Relaxed structures: CoAl(110) on TaN(11−20) (ε-TaN structure)

The metal film is strained to fit the substrate, and the learned potential PET-MAD placed it. DFT then relaxed the substrate's upper half and the film's two nearest planes, with the rest of the film rigid.

The substrate's slab alone (36 N and 36 Ta atoms), relaxed in r2SCAN+rVV10:
72
Lattice="0 8.7128 0 -8.9876 0 0 0 0 27.9745" pbc="T T F"
N -7.264 0 5.5
N -1.728 0 5.5
N -7.264 2.904 5.5
N -1.728 2.905 5.5
N -7.264 5.808 5.5
N -1.728 5.809 5.5
Ta -6.167 1.452 6.363
Ta -2.825 1.452 6.363
Ta -6.167 4.356 6.363
Ta -2.825 4.356 6.363
Ta -6.167 7.26 6.363
Ta -2.825 7.261 6.363
N -4.496 0 6.464
Ta -0.002 0 6.491
N -4.496 2.904 6.464
Ta -0.002 2.905 6.491
N -4.496 5.808 6.464
Ta -0.002 5.809 6.491
Ta -4.494 0 8.682
Ta -4.494 2.904 8.682
Ta -4.494 5.808 8.682
Ta -7.449 1.452 8.846
Ta -1.54 1.452 8.845
Ta -7.449 4.356 8.846
Ta -1.54 4.356 8.845
Ta -7.449 7.26 8.846
Ta -1.54 7.26 8.845
N -0.001 0 9.249
N -0.001 2.904 9.249
N -0.001 5.808 9.249
N -6.259 0 9.819
N -2.729 0 9.819
N -6.259 2.904 9.819
N -2.729 2.904 9.819
N -6.259 5.809 9.819
N -2.729 5.809 9.819
Ta -0.001 0 11.334
Ta -0.001 2.904 11.334
Ta -0.001 5.808 11.334
Ta -5.989 1.452 11.402
Ta -2.999 1.452 11.402
Ta -5.989 4.356 11.402
Ta -2.999 4.356 11.402
Ta -5.989 7.261 11.402
Ta -2.999 7.261 11.402
N -4.494 0 12.217
N -4.494 2.904 12.217
N -4.494 5.809 12.217
N -7.25 0 12.343
N -1.74 0 12.343
N -7.25 2.904 12.343
N -1.74 2.904 12.343
N -7.25 5.808 12.343
N -1.74 5.808 12.343
Ta -7.453 1.452 13.95
Ta -7.453 4.356 13.95
Ta -7.453 7.26 13.95
Ta -4.495 1.451 14.003
Ta -1.536 1.452 13.95
Ta -4.495 4.356 14.003
Ta -1.536 4.356 13.95
Ta -4.495 7.26 14.003
Ta -1.536 7.261 13.95
N -0.001 0 14.48
N -0.001 2.904 14.48
N -0.001 5.808 14.48
N -5.987 -0.001 14.605
N -3.003 -0.001 14.606
N -5.987 2.904 14.605
N -3.003 2.904 14.606
N -5.987 5.808 14.605
N -3.003 5.808 14.606

The strained film alone (28 Al and 28 Co atoms), relaxed in r2SCAN+rVV10:
56
Lattice="0 8.7128 0 -8.9876 0 0 0 0 27.9745" pbc="T T F"
Al -0.943 0.628 16.679
Al -7.363 1.873 16.679
Al -4.795 3.117 16.679
Al -2.227 4.362 16.679
Al -8.647 5.607 16.679
Al -6.079 6.851 16.679
Al -3.511 8.096 16.679
Co -5.438 0.626 16.874
Co -2.87 1.871 16.874
Co -0.303 3.115 16.874
Co -6.722 4.36 16.874
Co -4.154 5.605 16.874
Co -1.587 6.85 16.874
Co -8.006 8.094 16.874
Al -6.722 0.002 18.764
Co -2.228 0.003 18.795
Co -8.648 1.248 18.795
Al -4.154 1.247 18.764
Co -6.08 2.493 18.795
Al -1.586 2.492 18.764
Al -8.006 3.736 18.764
Co -3.512 3.737 18.795
Al -5.438 4.981 18.764
Co -0.944 4.982 18.795
Co -7.364 6.227 18.795
Al -2.87 6.226 18.764
Co -4.796 7.471 18.795
Al -0.302 7.471 18.764
Co -5.438 0.625 20.756
Al -0.944 0.625 20.756
Al -7.364 1.869 20.756
Co -2.87 1.869 20.756
Al -4.796 3.114 20.756
Co -0.302 3.114 20.756
Co -6.722 4.359 20.756
Al -2.228 4.359 20.756
Al -8.648 5.603 20.756
Co -4.154 5.603 20.756
Al -6.08 6.848 20.756
Co -1.586 6.848 20.756
Co -8.005 8.093 20.756
Al -3.512 8.093 20.756
Al -6.722 0.002 22.748
Co -2.228 0.002 22.748
Co -8.648 1.247 22.748
Al -4.154 1.247 22.748
Co -6.08 2.492 22.748
Al -1.586 2.492 22.748
Al -8.005 3.736 22.748
Co -3.512 3.736 22.748
Al -5.438 4.981 22.748
Co -0.944 4.981 22.748
Co -7.364 6.226 22.748
Al -2.87 6.226 22.748
Co -4.796 7.47 22.748
Al -0.302 7.47 22.748
